Relaxed point defects in C2H3ON2 (Cmcm)

Each is one defect in a periodic cell, named by the atoms that it adds and removes. Nearby atoms may have rearranged, and its site needn't be the most stable one. Unless it was free, the lattice is the bulk crystal's, which may come from another functional.

C in place of one O atom (C33H48N32O15, charge -2), loosely relaxed in r2SCAN+rVV10:
128
Lattice="7.4033 -6.9974 0 -7.4033 -6.9974 0 0 0 -10.5477" pbc="T T T"
O -0.005 -9.061 -10.23
O -0.006 -1.988 -10.202
O -3.676 -5.409 -10.027
O 3.674 -5.407 -10.032
C -0.003 -12.736 -9.868
C -3.701 -9.025 -9.819
C 3.692 -9.029 -9.819
C -0.001 -5.671 -9.845
H -1.656 -9.354 -9.546
H 1.647 -9.36 -9.546
H -5.347 -5.894 -9.49
H -2.067 -5.866 -9.499
H 2.065 -5.866 -9.499
H 5.34 -5.885 -9.492
H -1.659 -2.305 -9.513
H 1.65 -2.304 -9.516
N -6.304 -6.08 -9.162
N 6.296 -6.07 -9.161
N -1.107 -6.028 -9.153
N 1.105 -6.027 -9.151
N -4.806 -9.387 -9.121
N -2.594 -9.384 -9.122
N 2.585 -9.391 -9.123
N 4.797 -9.389 -9.119
H -2.467 -11.14 -7.962
H 2.459 -11.147 -7.96
H -2.489 -4.14 -7.957
H 2.481 -4.139 -7.96
C 2.904 -10.152 -7.929
C -2.913 -10.146 -7.929
C -0.786 -6.63 -7.873
C 0.783 -6.629 -7.871
C -2.933 -3.145 -7.922
C 2.924 -3.143 -7.925
H -1.229 -7.622 -7.79
H 1.227 -7.62 -7.789
C -6.625 -6.601 -7.835
C 6.617 -6.593 -7.834
H -6.195 -7.597 -7.716
H 6.177 -7.584 -7.713
N -1.129 -12.707 -6.754
N 1.131 -12.721 -6.755
N -2.587 -9.486 -6.686
N 2.577 -9.49 -6.687
N -1.116 -5.811 -6.73
N 1.115 -5.811 -6.729
N -2.613 -2.484 -6.679
N 2.606 -2.483 -6.682
H -1.637 -9.412 -6.304
H 1.627 -9.417 -6.305
H -1.663 -2.408 -6.292
H 1.655 -2.41 -6.294
H -5.4 -5.854 -6.235
H -2.059 -5.812 -6.244
H 2.059 -5.808 -6.245
H 5.4 -5.832 -6.233
C 0.004 -12.252 -6.067
C -0.001 -5.432 -6.057
C -3.689 -9.161 -5.962
C 3.678 -9.163 -5.963
O -0.006 -8.658 -5.806
O -0.005 -1.937 -5.753
O -3.491 -5.731 -5.536
O 3.496 -5.717 -5.545
C 0.009 -11.477 -4.976
O -0.002 -4.825 -4.964
O -3.685 -8.654 -4.823
O 3.676 -8.652 -4.825
C -0.005 -8.206 -4.642
C -0.005 -1.405 -4.615
H 0.958 -11.251 -4.515
H -0.937 -11.239 -4.514
C -3.594 -5.136 -4.408
C 3.598 -5.125 -4.414
H -5.354 -8.124 -4.293
H 5.345 -8.126 -4.292
H -2.065 -8.033 -4.278
H 2.056 -8.035 -4.279
H -1.573 -4.466 -4.238
H 1.57 -4.471 -4.242
N -1.111 -7.919 -3.91
N 1.103 -7.921 -3.911
N -1.109 -1.077 -3.903
N 1.099 -1.077 -3.905
N -2.496 -4.528 -3.802
N 2.491 -4.535 -3.802
N -4.705 -4.999 -3.712
N 4.711 -4.976 -3.725
H -2.439 -10.085 -2.833
H 2.428 -10.103 -2.835
C 2.951 -11.051 -2.655
C -2.956 -11.038 -2.663
C -6.628 -7.342 -2.698
C 6.616 -7.341 -2.696
H -6.166 -6.354 -2.742
H 6.155 -6.353 -2.741
C -0.787 -7.297 -2.648
C 0.781 -7.298 -2.65
H -1.233 -6.303 -2.588
H 1.228 -6.305 -2.589
C -2.899 -3.879 -2.598
C 2.893 -3.878 -2.6
H 2.53 -2.85 -2.554
H -2.544 -2.849 -2.546
N -1.111 -8.082 -1.471
N 1.101 -8.083 -1.473
N -1.11 -1.053 -1.469
N 1.098 -1.053 -1.47
N 2.566 -4.577 -1.352
N -2.573 -4.582 -1.349
N -4.782 -4.52 -1.31
N 4.774 -4.515 -1.318
H -2.058 -8.166 -1.078
H 2.048 -8.169 -1.079
H -5.362 -8.111 -1.07
H 5.35 -8.112 -1.069
H 1.668 -11.757 -1.011
H -1.676 -11.749 -1.018
H -1.624 -4.675 -0.966
H 1.618 -4.674 -0.967
C -0.005 -8.464 -0.787
C -0.005 -1.415 -0.773
C -3.679 -4.886 -0.63
C 3.673 -4.882 -0.634
O -0.003 -12.212 -0.463
O -3.704 -8.456 -0.386
O 3.693 -8.459 -0.386
O -0.002 -5.117 -0.423

C in place of one O atom (C33H48N32O15, charge +1, atomic moments summing to 0.6 μB), loosely relaxed in r2SCAN+rVV10:
128
Lattice="7.4033 -6.9974 0 -7.4033 -6.9974 0 0 0 -10.5477" pbc="T T T"
O -0.007 -8.904 -10.163
O -0.008 -1.914 -10.22
O -3.678 -5.544 -10.052
O 3.689 -5.541 -10.055
C -3.747 -8.986 -9.905
C 3.732 -8.987 -9.901
C 0.004 -12.594 -9.828
C 0.008 -5.649 -9.759
H -1.706 -9.367 -9.599
H 1.692 -9.372 -9.595
H -1.602 -2.173 -9.587
H 1.586 -2.172 -9.593
H -5.334 -5.862 -9.477
H -2.054 -5.931 -9.455
H 2.067 -5.936 -9.456
H 5.338 -5.858 -9.487
N -2.662 -9.441 -9.234
N 2.647 -9.441 -9.226
N -4.871 -9.233 -9.181
N 4.855 -9.237 -9.177
N -1.105 -12.917 -9.11
N 1.11 -12.906 -9.098
N -1.103 -5.991 -9.06
N 1.117 -5.997 -9.06
H -2.667 -11.164 -8.05
H 2.651 -11.17 -8.048
C -3.03 -10.138 -8.028
C 3.012 -10.144 -8.022
H -2.317 -3.992 -8.039
H 2.301 -3.99 -8.047
C -2.832 -3.029 -7.999
C 2.815 -3.027 -8.004
H -1.228 -7.723 -7.889
H 1.238 -7.727 -7.888
C -0.777 -6.73 -7.863
C 0.79 -6.733 -7.861
C -6.622 -6.462 -7.811
C 6.62 -6.444 -7.812
H -6.165 -7.439 -7.651
H 6.143 -7.407 -7.625
N -2.637 -9.472 -6.801
N 2.616 -9.482 -6.794
N 1.11 -12.56 -6.695
N -1.094 -12.506 -6.717
N -4.847 -9.369 -6.732
N 4.83 -9.367 -6.73
N -1.098 -6.053 -6.62
N 1.117 -6.056 -6.622
H -1.734 -9.631 -6.37
H 1.711 -9.635 -6.367
H -2.053 -5.875 -6.285
H 2.072 -5.878 -6.288
H -5.333 -5.466 -6.298
H 5.355 -5.42 -6.305
H -1.632 -2.279 -6.318
H 1.614 -2.282 -6.32
C 0.015 -12.035 -6.148
C -3.716 -9.134 -6.038
C 3.697 -9.139 -6.036
C 0.01 -5.667 -5.94
O -3.736 -5.362 -5.66
O 3.762 -5.355 -5.663
O -0.009 -1.882 -5.73
O -0.027 -9.773 -5.43
C 0.034 -11.179 -4.949
O -3.65 -8.679 -4.869
O 3.629 -8.683 -4.867
O 0.011 -5.077 -4.834
C -0.008 -1.303 -4.616
C -3.688 -4.892 -4.495
C 3.71 -4.884 -4.498
C -0.016 -8.896 -4.41
H -2.094 -8.55 -4.273
H 2.07 -8.573 -4.274
H -5.352 -8.106 -4.258
H 5.336 -8.096 -4.26
H -1.615 -4.669 -4.233
H 1.637 -4.673 -4.236
H -1.648 -11.498 -4.112
H 1.674 -11.491 -4.118
N -1.124 -8.418 -3.886
N 1.101 -8.44 -3.883
N -6.305 -7.935 -3.923
N 6.289 -7.914 -3.933
N -2.553 -4.609 -3.812
N 2.575 -4.612 -3.813
N -4.766 -4.583 -3.729
N 4.789 -4.564 -3.738
H 1.252 -6.563 -2.93
H -1.25 -6.545 -2.92
C -0.79 -7.52 -2.76
C 0.781 -7.532 -2.761
C -6.627 -7.259 -2.681
C 6.616 -7.257 -2.683
H -6.18 -6.266 -2.655
H 6.173 -6.262 -2.643
C -3 -10.866 -2.528
C 3.018 -10.874 -2.525
H 2.636 -9.854 -2.529
H -2.62 -9.846 -2.523
C -2.825 -3.962 -2.544
C 2.844 -3.959 -2.548
H -2.327 -2.991 -2.493
H 2.344 -2.988 -2.504
N -1.116 -8.085 -1.483
N 1.105 -8.091 -1.481
N -6.299 -8.004 -1.488
N 6.286 -8.013 -1.496
N -2.537 -4.753 -1.365
N 2.552 -4.745 -1.367
N -4.742 -4.539 -1.295
N 4.757 -4.542 -1.303
H -5.35 -8.059 -1.09
H -2.072 -8.127 -1.093
H 2.061 -8.137 -1.091
H 5.338 -8.061 -1.094
H -1.684 -11.645 -0.956
H 1.698 -11.647 -0.954
H -1.59 -4.816 -0.957
H 1.604 -4.811 -0.961
C -0.007 -8.409 -0.761
C -0.007 -1.358 -0.796
C -3.655 -4.997 -0.632
C 3.669 -4.994 -0.635
O -3.717 -8.44 -0.484
O 3.703 -8.44 -0.479
O 0.007 -12.1 -0.428
O 0.008 -5.1 -0.338

C in place of one O atom (C33H48N32O15, charge -1, atomic moments summing to 0.6 μB), loosely relaxed in r2SCAN+rVV10:
128
Lattice="7.4033 -6.9974 0 -7.4033 -6.9974 0 0 0 -10.5477" pbc="T T T"
O -0.006 -9.01 -10.191
O -0.008 -1.951 -10.191
O -3.699 -5.482 -10.055
O 3.698 -5.482 -10.057
C -0.001 -12.678 -9.818
C 3.702 -9.051 -9.84
C -3.714 -9.05 -9.839
C -0.001 -5.654 -9.804
H -1.662 -9.344 -9.543
H 1.651 -9.346 -9.546
H -5.336 -5.914 -9.485
H -2.064 -5.897 -9.477
H 2.064 -5.892 -9.479
H 5.335 -5.905 -9.477
H -1.647 -2.335 -9.539
H 1.635 -2.335 -9.539
N -4.822 -9.405 -9.139
N -2.606 -9.395 -9.134
N 2.594 -9.395 -9.135
N 4.809 -9.407 -9.14
N -6.295 -6.033 -9.118
N -1.107 -6.002 -9.105
N 1.108 -5.995 -9.103
N 6.293 -6.017 -9.108
H -2.493 -11.136 -7.966
H 2.483 -11.141 -7.972
C -2.929 -10.137 -7.932
C 2.917 -10.141 -7.936
C -6.615 -6.65 -7.852
H -2.479 -4.139 -7.949
H 2.469 -4.139 -7.95
C -2.919 -3.142 -7.932
C 2.907 -3.141 -7.931
H -6.165 -7.638 -7.762
H -1.224 -7.641 -7.801
H 1.231 -7.639 -7.807
H 6.161 -7.629 -7.76
C -0.782 -6.646 -7.848
C 0.786 -6.645 -7.849
C 6.619 -6.644 -7.848
N -1.103 -12.83 -6.678
N 1.123 -12.83 -6.691
N -2.604 -9.466 -6.695
N 2.59 -9.474 -6.696
N -1.113 -5.874 -6.672
N 1.118 -5.876 -6.671
N -2.599 -2.455 -6.701
N 2.586 -2.457 -6.699
H -1.654 -9.363 -6.318
H 1.639 -9.362 -6.325
H -2.069 -5.806 -6.26
H 2.074 -5.802 -6.262
H -5.321 -5.734 -6.278
H 5.341 -5.716 -6.268
H -1.652 -2.398 -6.3
H 1.639 -2.401 -6.299
C 0.014 -12.366 -6.094
C -3.709 -9.126 -5.984
C 3.694 -9.126 -5.988
C 0.002 -5.489 -5.998
O -0.007 -8.837 -5.754
O -0.008 -1.921 -5.729
O -3.671 -5.536 -5.641
O 3.688 -5.516 -5.647
C 0.017 -11.474 -5.01
O -3.706 -8.596 -4.853
O 3.689 -8.595 -4.858
O 0.003 -4.865 -4.915
H 0.989 -11.192 -4.61
C -0.007 -8.325 -4.605
C -0.009 -1.381 -4.595
H -0.949 -11.263 -4.546
C -3.712 -5.014 -4.469
C 3.719 -4.992 -4.476
H -5.352 -8.118 -4.276
H -2.068 -8.113 -4.266
H 2.054 -8.11 -4.27
H 5.336 -8.118 -4.276
H -1.633 -4.564 -4.27
H 1.639 -4.581 -4.269
N -1.113 -8.003 -3.896
N 1.1 -8.006 -3.897
N 6.288 -8.033 -3.896
N 1.099 -1.038 -3.895
N -4.809 -4.758 -3.779
N 2.547 -4.656 -3.803
N 4.809 -4.699 -3.791
N -2.545 -4.633 -3.813
H 2.516 -9.97 -2.684
H -2.546 -9.936 -2.656
C -6.628 -7.313 -2.682
C -0.789 -7.331 -2.654
C 0.777 -7.333 -2.656
C 6.612 -7.312 -2.681
H -6.166 -6.323 -2.713
H 6.152 -6.321 -2.71
C 2.962 -10.969 -2.632
C -2.976 -10.943 -2.629
H -1.238 -6.338 -2.637
H 1.229 -6.341 -2.639
C -2.876 -3.94 -2.599
C 2.862 -3.942 -2.596
H -2.437 -2.94 -2.571
H 2.407 -2.949 -2.583
N -1.113 -8.071 -1.453
N 1.101 -8.073 -1.455
N -6.304 -8.017 -1.457
N 6.288 -8.016 -1.456
N -2.57 -4.653 -1.361
N 2.563 -4.643 -1.352
N -4.779 -4.567 -1.342
N 4.77 -4.564 -1.349
H -2.063 -8.153 -1.065
H 2.051 -8.158 -1.068
H -5.355 -8.108 -1.071
H 5.34 -8.106 -1.07
H -1.676 -11.704 -1.011
H 1.668 -11.716 -1.006
H -1.626 -4.739 -0.964
H 1.618 -4.739 -0.958
C -0.006 -8.437 -0.761
C -0.008 -1.378 -0.763
C -3.686 -4.948 -0.653
C 3.683 -4.943 -0.652
O -0.004 -12.139 -0.396
O -3.715 -8.494 -0.412
O 3.703 -8.496 -0.413
O -0.003 -5.111 -0.387

C in place of one N atom (C33H48N31O16, charge +1), relaxed in r2SCAN+rVV10:
128
Lattice="7.4033 -6.9974 0 -7.4033 -6.9974 0 0 0 -10.5477" pbc="T T T"
O 0.095 -11.743 -10.465
O 0.015 -8.861 -10.097
O -3.652 -5.385 -10.15
O 3.796 -5.429 -10.11
O 0.027 -1.975 -10.134
C 0.034 -5.537 -9.86
C -3.678 -9.082 -9.824
C 3.721 -9.085 -9.841
H -2.028 -5.787 -9.567
C -0.03 -12.513 -9.51
H -1.608 -9.272 -9.505
H 1.651 -9.254 -9.517
H 5.308 -5.911 -9.497
H 2.086 -5.84 -9.523
H -1.645 -2.483 -9.549
H 1.684 -2.439 -9.524
N -1.081 -5.872 -9.166
N -4.774 -9.467 -9.118
N -2.559 -9.407 -9.128
N 2.601 -9.365 -9.13
N 6.251 -6.133 -9.101
N 1.135 -5.883 -9.14
N -2.588 -2.489 -9.139
H -5.264 -5.976 -9.04
C -6.288 -6.065 -8.671
H -1.216 -7.592 -7.971
C -0.774 -6.596 -7.952
H -2.391 -11.1 -7.9
H 2.414 -11.07 -7.932
C -2.859 -10.113 -7.904
C 2.895 -10.094 -7.918
H 5.857 -7.851 -7.933
H 1.233 -7.591 -7.925
C -6.821 -7.166 -7.878
C 6.455 -6.947 -7.916
C 0.791 -6.594 -7.929
H -2.558 -4.204 -7.928
H 2.57 -4.183 -7.902
C -2.946 -3.186 -7.92
C 2.978 -3.173 -7.901
H 1.057 -1.115 -7.688
N 1.03 -12.986 -7.097
N -4.773 -9.475 -6.675
N -2.557 -9.394 -6.684
N 2.602 -9.394 -6.689
N 6.199 -6.164 -6.711
N -1.12 -5.907 -6.723
N 1.096 -5.892 -6.698
N -2.586 -2.505 -6.689
H -5.435 -5.918 -6.592
C -0.128 -12.511 -6.287
H 1.651 -9.25 -6.315
H -1.603 -9.249 -6.318
H -2.067 -5.904 -6.342
H 5.247 -5.946 -6.319
H 2.037 -5.845 -6.293
H -1.645 -2.494 -6.276
H 1.707 -2.519 -6.227
C -3.67 -9.087 -5.975
C 3.723 -9.101 -5.986
C -0.019 -5.58 -5.992
O -3.966 -5.51 -5.786
O 0.026 -8.864 -5.726
O 3.772 -5.439 -5.69
O 0.027 -2.005 -5.61
O 0.023 -11.729 -5.364
O 3.747 -8.554 -4.86
O -3.688 -8.543 -4.848
O -0.034 -5.074 -4.847
C 0.027 -8.363 -4.575
C -3.868 -4.988 -4.644
C 3.749 -4.903 -4.555
C 0.017 -1.408 -4.508
H -1.772 -4.855 -4.381
H -1.654 -11.428 -4.311
H 1.585 -11.408 -4.331
H -2.029 -8.11 -4.25
H 2.085 -8.108 -4.252
H -5.331 -8.16 -4.17
H 5.358 -8.122 -4.227
H 1.682 -4.705 -4.229
N -2.713 -4.756 -3.974
N 2.487 -11.558 -3.888
N -1.08 -8.055 -3.856
N 1.135 -8.041 -3.863
N 6.311 -7.958 -3.87
N 2.635 -4.593 -3.854
N -2.552 -11.535 -3.843
N 1.121 -1.074 -3.786
C -2.925 -3.984 -2.757
H -2.415 -3.02 -2.827
C 2.918 -10.874 -2.682
H 2.544 -9.85 -2.664
H -6.186 -6.295 -2.667
H -1.19 -6.341 -2.651
C -2.899 -10.817 -2.63
H -2.499 -9.804 -2.645
C -6.619 -7.295 -2.603
C -0.755 -7.339 -2.639
C 0.81 -7.346 -2.635
C 6.621 -7.329 -2.608
H 1.252 -6.35 -2.626
C 2.939 -3.89 -2.622
H 2.45 -2.914 -2.607
H 6.145 -6.347 -2.542
N -2.578 -4.661 -1.528
N -2.538 -11.504 -1.405
N 1.129 -8.061 -1.418
N -1.087 -8.03 -1.412
N -4.795 -4.569 -1.446
N 2.65 -4.629 -1.411
N -1.089 -1.128 -1.435
N -6.287 -7.909 -1.337
H -1.625 -4.688 -1.141
H 5.362 -8.222 -1.048
H -5.327 -8.066 -0.996
H -2.035 -8.078 -1.015
H 2.078 -8.12 -1.023
H 1.697 -4.715 -1.017
H 1.729 -11.46 -0.939
H -1.634 -11.404 -0.944
C -3.669 -4.916 -0.757
C 0.019 -8.36 -0.698
C 3.768 -4.9 -0.699
C 0.019 -1.396 -0.699
O -3.697 -8.53 -0.399
O 3.741 -8.543 -0.422
O 0.05 -5.003 -0.446

C in place of one N atom (C33H48N31O16, charge -1), loosely relaxed in r2SCAN+rVV10:
128
Lattice="7.4033 -6.9974 0 -7.4033 -6.9974 0 0 0 -10.5477" pbc="T T T"
O 3.657 -5.562 -10.174
O -3.473 -5.401 -10.17
O -0.004 -8.922 -10.135
O -0.027 -2.062 -10.149
C 0.047 -12.545 -9.857
C -3.701 -9.054 -9.819
C 3.684 -9.109 -9.835
C 0.052 -5.578 -9.826
H -5.273 -6.088 -9.568
H 5.398 -5.829 -9.556
H -1.654 -9.364 -9.523
H 1.633 -9.405 -9.529
H 2.108 -5.881 -9.527
H -2.007 -5.8 -9.549
H -1.655 -2.377 -9.532
H 1.645 -2.332 -9.499
C -6.283 -6.076 -9.197
N -1.133 -12.65 -9.062
N -4.803 -9.438 -9.131
N -2.594 -9.385 -9.106
N 2.578 -9.447 -9.126
N -1.059 -5.918 -9.133
N 1.156 -5.93 -9.118
N -2.609 -2.465 -9.147
H 2.471 -11.199 -7.98
H -2.443 -11.127 -7.962
H 6.018 -7.482 -8.038
C 2.912 -10.2 -7.932
C -2.913 -10.143 -7.914
H -1.197 -7.632 -7.932
H 1.26 -7.633 -7.894
C -6.712 -6.691 -7.921
C -0.75 -6.637 -7.921
C 0.816 -6.637 -7.9
C 6.543 -6.529 -7.933
H -2.466 -4.163 -7.926
H 2.484 -4.15 -7.923
C -2.926 -3.175 -7.929
C 2.925 -3.153 -7.915
H -6.405 -7.733 -7.794
N 1.057 -12.973 -6.665
N -2.594 -9.463 -6.675
N 2.58 -9.526 -6.691
N 4.791 -9.45 -6.712
N -1.088 -5.938 -6.695
N 1.125 -5.928 -6.675
N 2.601 -2.458 -6.684
N 6.252 -5.953 -6.63
H -1.644 -9.384 -6.288
H 1.63 -9.434 -6.311
H -5.393 -5.892 -6.308
H -2.043 -5.861 -6.315
H 2.073 -5.824 -6.279
H 5.307 -5.812 -6.261
H -1.662 -2.332 -6.335
H 1.648 -2.347 -6.315
C -0.027 -12.626 -5.953
C -3.7 -9.106 -5.98
C 3.68 -9.121 -6.011
C 0.012 -5.579 -5.987
O -0.004 -8.973 -5.679
O -3.687 -5.501 -5.691
O 3.667 -5.439 -5.661
O -0.015 -1.99 -5.67
O -3.699 -8.554 -4.852
O 3.671 -8.546 -4.895
O 0 -5.022 -4.863
O -0.014 -12.084 -4.806
C -0.005 -8.409 -4.561
C -3.711 -4.928 -4.579
C 3.703 -4.885 -4.536
C -0.009 -1.431 -4.549
H 2.051 -8.138 -4.257
H -1.663 -4.555 -4.301
H 1.623 -11.77 -4.228
H -1.62 -11.717 -4.225
H -5.355 -8.158 -4.239
H -2.063 -8.151 -4.243
H 5.347 -8.129 -4.247
H 1.661 -4.55 -4.221
N -1.11 -8.049 -3.862
N 1.102 -8.044 -3.866
N -2.618 -4.455 -3.935
N 1.098 -1.071 -3.854
N -4.824 -4.672 -3.843
N 4.828 -4.603 -3.835
N 2.614 -4.466 -3.848
N -1.114 -1.085 -3.839
H 2.363 -9.953 -2.654
H -1.228 -6.335 -2.651
C -2.957 -3.782 -2.699
H -2.601 -2.753 -2.711
C -2.865 -10.887 -2.602
C 2.886 -10.91 -2.645
H -2.373 -9.914 -2.601
C -6.626 -7.399 -2.609
C 6.617 -7.378 -2.613
C -0.787 -7.333 -2.645
C 0.781 -7.336 -2.644
H -6.174 -6.409 -2.566
H 6.191 -6.376 -2.606
H 1.225 -6.34 -2.643
C 2.973 -3.811 -2.609
H 2.577 -2.797 -2.578
N -2.535 -4.465 -1.504
N -1.111 -8.033 -1.422
N 1.102 -8.047 -1.428
N -4.75 -4.614 -1.398
N 4.843 -4.62 -1.39
N 2.62 -4.547 -1.42
N 1.093 -1.172 -1.426
N -1.122 -1.093 -1.4
H -1.581 -4.499 -1.131
H -1.576 -11.725 -0.987
H 1.706 -11.725 -0.983
H -5.381 -8.154 -0.988
H 5.332 -8.154 -1.011
H -2.059 -8.098 -1.021
H 2.052 -8.133 -1.035
H 1.668 -4.614 -1.029
C -0.005 -8.387 -0.717
C 3.713 -4.961 -0.723
C -3.586 -4.879 -0.744
C -0.019 -1.481 -0.709
O -0.042 -12.004 -0.491
O 3.675 -8.559 -0.415
O -3.698 -8.493 -0.393
O 0.061 -5.035 -0.409

C in place of one N atom (C33H48N31O16, charge -3), loosely relaxed in r2SCAN+rVV10:
128
Lattice="7.4033 -6.9974 0 -7.4033 -6.9974 0 0 0 -10.5477" pbc="T T T"
O 3.701 -5.611 -10.291
O 0.005 -8.896 -10.173
O -0.08 -2.069 -10.191
O -3.445 -5.394 -10.138
C 0.103 -12.579 -9.858
C 3.663 -9.122 -9.87
C 0.086 -5.617 -9.793
C -3.718 -9.027 -9.685
H 1.613 -9.395 -9.551
H -5.284 -6.351 -9.562
H 5.445 -5.668 -9.581
H -1.676 -2.363 -9.566
H -1.949 -5.937 -9.495
H 2.148 -5.797 -9.504
H -1.694 -9.381 -9.425
H 1.643 -2.284 -9.386
N 2.562 -9.469 -9.158
N 4.776 -9.463 -9.177
C -6.293 -6.233 -9.2
N -1.082 -12.542 -9.067
N -0.995 -6.079 -9.126
N 1.211 -5.849 -9.067
N -4.824 -9.368 -8.987
N -2.612 -9.36 -8.977
H -2.544 -11.17 -7.955
H 2.465 -11.209 -7.985
H 5.873 -7.33 -8.034
C -2.939 -3.171 -7.952
C 2.896 -10.205 -7.95
C -6.782 -6.757 -7.904
C -0.643 -6.707 -7.87
C 6.495 -6.435 -7.921
H -2.479 -4.16 -7.943
H 2.483 -4.157 -7.915
C -2.953 -10.173 -7.8
H -1.013 -7.733 -7.825
H 1.445 -7.522 -7.824
C 0.921 -6.564 -7.831
C 2.903 -3.16 -7.792
H 0.83 -0.82 -7.728
N 2.564 -9.522 -6.72
N 4.78 -9.439 -6.744
N -6.361 -6.031 -6.686
N -1.05 -5.967 -6.704
N -1.161 -12.837 -6.614
N 1.181 -5.836 -6.601
N -2.588 -9.59 -6.535
N 2.572 -2.551 -6.53
H 1.616 -9.445 -6.31
H -5.411 -6.048 -6.312
H -1.991 -6.008 -6.301
H 5.284 -5.614 -6.263
H -1.676 -2.344 -6.337
H -1.687 -9.896 -6.178
H 2.203 -5.574 -6.236
H 1.658 -2.811 -6.168
C 0 -12.59 -5.953
C 3.667 -9.125 -6.034
C 0.023 -5.54 -5.968
O 3.607 -5.175 -5.901
O 0.082 -9.056 -5.666
O -3.691 -5.478 -5.683
O -0.128 -2.054 -5.653
C -3.708 -9.734 -5.573
O 3.662 -8.569 -4.914
O -0.094 -4.961 -4.865
C 3.665 -4.232 -4.921
O 0.094 -12.037 -4.823
O -3.69 -8.793 -4.585
C -0.015 -8.457 -4.575
C -3.704 -4.929 -4.563
C -0.026 -1.469 -4.557
H -1.675 -11.234 -4.367
H -5.296 -8.369 -4.25
H -2.163 -8.369 -4.268
H 2.003 -8.011 -4.27
H 5.377 -7.968 -4.255
H -1.651 -4.57 -4.302
H 1.657 -4.063 -4.279
H 1.634 -11.753 -4.224
N -2.598 -11.443 -3.99
N -1.162 -8.136 -3.926
N 1.065 -8.024 -3.856
N -2.603 -4.489 -3.899
N 2.566 -4.362 -3.932
N 1.121 -1.166 -3.9
N 6.305 -8.033 -3.827
N -4.812 -4.654 -3.822
H 1.058 -6.248 -2.753
C -2.885 -10.842 -2.714
C -6.549 -7.464 -2.655
C -0.887 -7.396 -2.708
C 0.68 -7.271 -2.692
C 6.699 -7.298 -2.65
H -1.401 -6.433 -2.72
H 6.351 -6.267 -2.695
C -2.933 -3.785 -2.683
C 2.968 -3.775 -2.681
H -2.582 -2.753 -2.723
C 2.907 -10.915 -2.616
H 2.389 -9.953 -2.607
H -2.428 -9.861 -2.582
H -6.012 -6.516 -2.621
H 2.613 -2.756 -2.545
N -1.162 -8.1 -1.466
N 4.843 -4.671 -1.542
N 2.627 -4.563 -1.5
N -2.513 -4.433 -1.465
N 1.109 -1.242 -1.452
N 1.045 -7.894 -1.433
N 6.319 -7.932 -1.401
N -4.726 -4.637 -1.375
H -1.614 -11.736 -1.123
H 2.003 -8.012 -1.085
H 5.357 -8.027 -1.061
H 1.693 -4.635 -1.088
H -1.552 -4.515 -1.114
H 1.72 -11.779 -0.966
H -5.371 -8.263 -0.993
H -2.098 -8.185 -1.038
C -0.035 -8.351 -0.75
C 3.728 -4.996 -0.842
C -3.562 -4.876 -0.715
C -0.024 -1.457 -0.734
O 0.082 -12.03 -0.487
O 3.656 -8.583 -0.454
O 0.053 -5.073 -0.376
O -3.714 -8.478 -0.275
